Relaxed structures: C2/c Pd5B2(201) on R-3m B(10-11)

2 cells of Pd5B2(201) on 4 of B(10-11), with [010] along [1-210]; the film is strained by −1.3% and −1.4% in the plane and +2.0% along its normal. The learned potential PET-MAD placed the film on the substrate, for up to three pairs of terminations. DFT then relaxed up to 6 Å on each side of the interface, with the rest of the substrate held and the rest of the film rigid, and the same atoms of each slab alone.

The interface (216 B and 60 Pd atoms), relaxed in r2SCAN+rVV10:
276
Lattice="4.896 0 0 0 17.6101 0 0 0 40.32" pbc="T T F"
B 2.449 1.077 6.503
B 0.001 5.48 6.503
B 2.449 9.882 6.503
B 0.001 14.285 6.503
B 2.45 2.673 6.551
B 0.002 7.075 6.551
B 2.45 11.478 6.551
B 0.002 15.88 6.551
B 0.896 1.88 6.939
B 3.997 1.881 6.94
B 1.549 6.283 6.94
B 3.344 6.282 6.939
B 0.896 10.685 6.939
B 3.997 10.686 6.94
B 1.549 15.088 6.94
B 3.344 15.087 6.939
B 1.558 0.407 7.798
B 3.336 0.406 7.8
B 0.888 4.809 7.8
B 4.006 4.809 7.798
B 1.558 9.212 7.798
B 3.336 9.211 7.8
B 0.888 13.614 7.8
B 4.006 13.614 7.798
B 1.574 3.313 7.864
B 3.324 3.313 7.866
B 0.876 7.715 7.866
B 4.022 7.715 7.864
B 1.574 12.118 7.864
B 3.324 12.118 7.866
B 0.876 16.52 7.866
B 4.022 16.52 7.864
B 1.007 1.838 8.73
B 3.891 1.838 8.731
B 1.443 6.241 8.731
B 3.455 6.24 8.73
B 1.007 10.643 8.73
B 3.891 10.643 8.731
B 1.443 15.046 8.731
B 3.455 15.045 8.73
B 2.448 0.91 9.215
B 0 5.313 9.215
B 2.448 9.715 9.215
B 0 14.118 9.215
B 2.448 2.693 9.301
B 0 7.095 9.301
B 2.448 11.498 9.301
B 0 15.9 9.301
B 0.001 2.365 10.337
B 2.449 6.767 10.337
B 0.001 11.17 10.337
B 2.449 15.572 10.337
B 0 4.169 10.431
B 2.448 8.572 10.431
B 0 12.974 10.431
B 2.448 17.377 10.431
B 1.443 3.222 10.914
B 3.453 3.222 10.914
B 1.005 7.624 10.914
B 3.891 7.624 10.914
B 1.443 12.027 10.914
B 3.453 12.027 10.914
B 1.005 16.429 10.914
B 3.891 16.429 10.914
B 1.577 0.247 11.841
B 3.319 0.247 11.841
B 0.871 1.752 11.761
B 4.025 1.752 11.761
B 0.871 4.649 11.841
B 4.025 4.649 11.841
B 1.577 6.155 11.761
B 3.319 6.155 11.761
B 1.577 9.052 11.841
B 3.319 9.052 11.841
B 0.871 10.557 11.761
B 4.025 10.557 11.761
B 0.871 13.454 11.841
B 4.025 13.454 11.841
B 1.577 14.96 11.761
B 3.319 14.96 11.761
B 1.443 3.18 12.687
B 3.453 3.18 12.687
B 1.005 7.582 12.687
B 3.891 7.582 12.687
B 1.443 11.985 12.687
B 3.453 11.985 12.687
B 1.005 16.387 12.687
B 3.891 16.387 12.687
B 0 2.237 13.189
B 2.448 6.639 13.189
B 0 11.042 13.189
B 2.448 15.444 13.189
B 0 4.024 13.281
B 2.448 8.427 13.281
B 0 12.829 13.281
B 2.448 17.232 13.281
B 2.448 3.739 14.336
B 0 8.141 14.336
B 2.448 12.544 14.336
B 0 16.946 14.336
B 0 1.123 14.427
B 2.448 5.526 14.427
B 0 9.928 14.427
B 2.448 14.331 14.427
B 1.443 0.18 14.929
B 3.453 0.18 14.929
B 1.005 4.583 14.929
B 3.891 4.583 14.929
B 1.443 8.985 14.929
B 3.453 8.985 14.929
B 1.005 13.388 14.929
B 3.891 13.388 14.929
B 1.577 3.114 15.776
B 3.319 3.114 15.776
B 0.871 7.516 15.776
B 4.025 7.516 15.776
B 1.577 11.919 15.776
B 3.319 11.919 15.776
B 0.871 16.321 15.776
B 4.025 16.321 15.776
B 0.871 1.608 15.856
B 4.025 1.608 15.856
B 1.577 6.01 15.856
B 3.319 6.01 15.856
B 0.871 10.413 15.856
B 4.025 10.413 15.856
B 1.577 14.815 15.856
B 3.319 14.815 15.856
B 1.443 0.139 16.703
B 3.453 0.139 16.703
B 1.005 4.541 16.703
B 3.891 4.541 16.703
B 1.443 8.944 16.703
B 3.453 8.944 16.703
B 1.005 13.346 16.703
B 3.891 13.346 16.703
B 2.449 3.603 17.193
B 4.891 8.004 17.201
B 2.451 12.399 17.213
B 0.002 16.801 17.195
B 0.001 0.98 17.291
B 2.444 5.384 17.296
B 0.003 9.789 17.31
B 2.447 14.188 17.299
B 2.448 0.685 18.315
B 4.89 5.092 18.326
B 2.452 2.474 18.41
B 4.877 6.881 18.435
B 2.455 9.498 18.377
B 0 13.877 18.351
B 0 15.667 18.422
B 2.46 11.301 18.483
B 1.026 1.54 18.898
B 3.89 1.516 18.878
B 1.423 5.935 18.914
B 3.447 5.924 18.926
B 1.438 14.728 18.915
B 3.466 14.729 18.928
B 1.012 10.339 18.956
B 3.881 10.339 18.993
B 3.305 0.067 19.75
B 1.577 0.082 19.766
B 3.338 2.942 19.819
B 1.578 2.964 19.84
B 0.855 4.459 19.773
B 4.027 4.452 19.756
B 1.581 8.868 19.802
B 3.305 8.869 19.827
B 0.873 13.281 19.816
B 4.034 13.286 19.839
B 0.886 16.187 19.811
B 4.019 16.182 19.82
B 0.856 7.367 19.852
B 4.003 7.365 19.863
B 1.579 11.763 19.924
B 3.33 11.762 19.946
B 3.996 1.479 20.641
B 0.924 1.512 20.663
B 1.477 5.882 20.655
B 3.385 5.886 20.709
B 0.927 10.297 20.706
B 3.366 14.747 20.697
B 1.544 14.75 20.684
B 3.953 10.278 20.788
B 2.419 0.651 21.151
B 2.502 2.373 21.234
B 4.874 5.035 21.163
B 0.027 13.934 21.186
B 4.867 6.747 21.274
B 2.439 9.349 21.292
B 0.033 15.737 21.278
B 2.449 11.159 21.392
Pd 3.42 4.056 22.49
B 2.261 8.33 22.733
Pd 1.497 13.5 22.75
B 4.647 16.724 22.704
Pd 1.634 6.175 22.796
Pd 3.525 0.941 22.917
Pd 0.658 9.713 22.855
Pd 3.915 14.711 22.98
B 2.37 11.682 23.069
Pd 4.109 7.494 23.209
Pd 1.728 16.444 23.307
B 4.761 2.82 23.375
Pd 0.908 1.307 24.29
Pd 3.154 10.077 24.253
Pd 0.895 4.143 24.623
B 0.307 6.163 24.577
Pd 0.836 11.663 24.718
B 2.677 14.918 24.707
Pd 1.575 7.89 24.788
Pd 3.252 12.833 24.83
Pd 4.074 16.678 24.812
Pd 3.341 2.839 24.892
B 2.808 0.809 25.028
B 0.203 9.694 25.037
Pd 3.28 5.662 25.254
Pd 0.76 14.44 25.288
Pd 4.146 8.169 26.231
Pd 1.698 16.955 26.229
B 2.221 4.159 26.507
B 4.649 12.955 26.556
Pd 0.931 5.939 26.716
Pd 1.583 9.748 26.722
Pd 4.028 0.927 26.773
Pd 1.556 2.18 26.826
Pd 4.028 10.967 26.804
Pd 3.36 14.765 26.768
B 2.22 7.761 27.008
B 4.692 16.563 27.041
Pd 4.138 3.779 27.34
Pd 1.68 12.563 27.314
Pd 3.237 6.274 28.21
Pd 0.789 15.079 28.21
B 0.306 2.31 28.579
B 2.754 11.115 28.579
Pd 1.598 4.067 28.714
Pd 0.89 7.815 28.722
Pd 4.046 12.872 28.714
Pd 3.338 16.62 28.722
Pd 0.903 0.295 28.804
Pd 3.351 9.1 28.804
B 0.261 5.806 28.972
B 2.709 14.611 28.972
Pd 3.274 1.821 29.257
Pd 0.826 10.626 29.257
Pd 4.086 4.332 30.173
Pd 1.638 13.137 30.173
B 2.262 0.309 30.474
B 4.71 9.114 30.474
Pd 1.031 2.241 30.734
Pd 1.554 5.9 30.676
Pd 3.479 11.046 30.734
Pd 4.002 14.705 30.676
Pd 4.01 7.138 30.77
Pd 1.562 15.943 30.77
Pd 1.774 8.796 31.202
Pd 4.222 17.601 31.202
B 2.308 4.108 31.33
B 4.756 12.913 31.33
Pd 3.339 2.551 32.305
Pd 0.891 11.356 32.305
Pd 1.777 0.288 32.613
B 2.742 7.438 32.64
Pd 4.225 9.093 32.613
B 0.294 16.243 32.64
B 0.399 1.896 32.785
Pd 0.836 3.948 32.822
Pd 3.284 5.414 32.821
B 2.847 10.701 32.785
Pd 3.284 12.753 32.822
Pd 0.836 14.219 32.821
Pd 0.835 6.825 33.125
Pd 3.283 15.63 33.125
Pd 4.32 0.468 33.886
Pd 1.872 9.273 33.886

The strained slab of C2/c Pd5B2(201) alone (24 B and 60 Pd atoms), relaxed in r2SCAN+rVV10:
84
Lattice="4.896 0 0 0 17.6101 0 0 0 25.6" pbc="T T F"
Pd 1.686 6.071 7.256
Pd 4.134 14.875 7.257
Pd 3.4 0.848 7.386
Pd 4.048 4.561 7.367
Pd 0.952 9.653 7.386
Pd 1.6 13.366 7.366
B 2.255 8.079 7.458
B 4.702 16.884 7.458
B 4.723 2.677 7.762
Pd 4.156 7.417 7.756
B 2.275 11.482 7.763
Pd 1.708 16.221 7.754
Pd 0.848 1.079 8.602
Pd 3.296 9.885 8.604
B 0.245 5.805 8.819
B 2.692 14.611 8.819
Pd 1.062 3.921 9.147
Pd 3.508 12.726 9.149
Pd 3.451 2.699 9.373
Pd 1.506 7.679 9.371
Pd 1.001 11.504 9.371
Pd 3.953 16.485 9.371
B 2.693 0.744 9.566
B 0.245 9.548 9.564
Pd 3.292 5.545 9.859
Pd 0.844 14.35 9.859
Pd 4.088 8.05 10.737
Pd 1.639 16.855 10.737
B 2.21 4.029 11.036
B 4.658 12.834 11.036
Pd 1.526 2.039 11.243
Pd 0.88 5.758 11.235
Pd 3.974 10.843 11.243
Pd 3.327 14.564 11.236
Pd 4.001 0.766 11.268
Pd 1.553 9.572 11.268
B 2.191 7.569 11.514
B 4.639 16.373 11.514
Pd 4.112 3.605 11.862
Pd 1.665 12.41 11.861
Pd 3.218 6.099 12.704
Pd 0.77 14.904 12.704
B 0.287 2.135 13.073
B 2.735 10.94 13.073
Pd 1.579 3.892 13.208
Pd 0.872 7.64 13.216
Pd 4.027 12.697 13.208
Pd 3.32 16.445 13.216
Pd 0.884 0.12 13.299
Pd 3.332 8.925 13.299
B 0.242 5.63 13.466
B 2.69 14.436 13.466
Pd 3.255 1.646 13.751
Pd 0.807 10.451 13.751
Pd 4.067 4.157 14.667
Pd 1.619 12.962 14.667
B 2.243 0.134 14.968
B 4.691 8.939 14.968
Pd 1.012 2.066 15.228
Pd 1.535 5.725 15.17
Pd 3.46 10.871 15.228
Pd 3.983 14.53 15.17
Pd 3.991 6.963 15.264
Pd 1.543 15.768 15.264
Pd 1.756 8.621 15.696
Pd 4.204 17.426 15.696
B 2.29 3.933 15.824
B 4.738 12.738 15.824
Pd 3.321 2.376 16.799
Pd 0.873 11.181 16.799
Pd 1.759 0.113 17.108
B 2.723 7.263 17.134
Pd 4.207 8.918 17.108
B 0.275 16.068 17.134
B 0.381 1.721 17.279
Pd 0.817 3.773 17.317
Pd 3.265 5.239 17.315
B 2.829 10.526 17.279
Pd 3.265 12.578 17.317
Pd 0.817 14.044 17.315
Pd 0.817 6.65 17.619
Pd 3.265 15.455 17.619
Pd 4.301 0.293 18.381
Pd 1.853 9.098 18.381
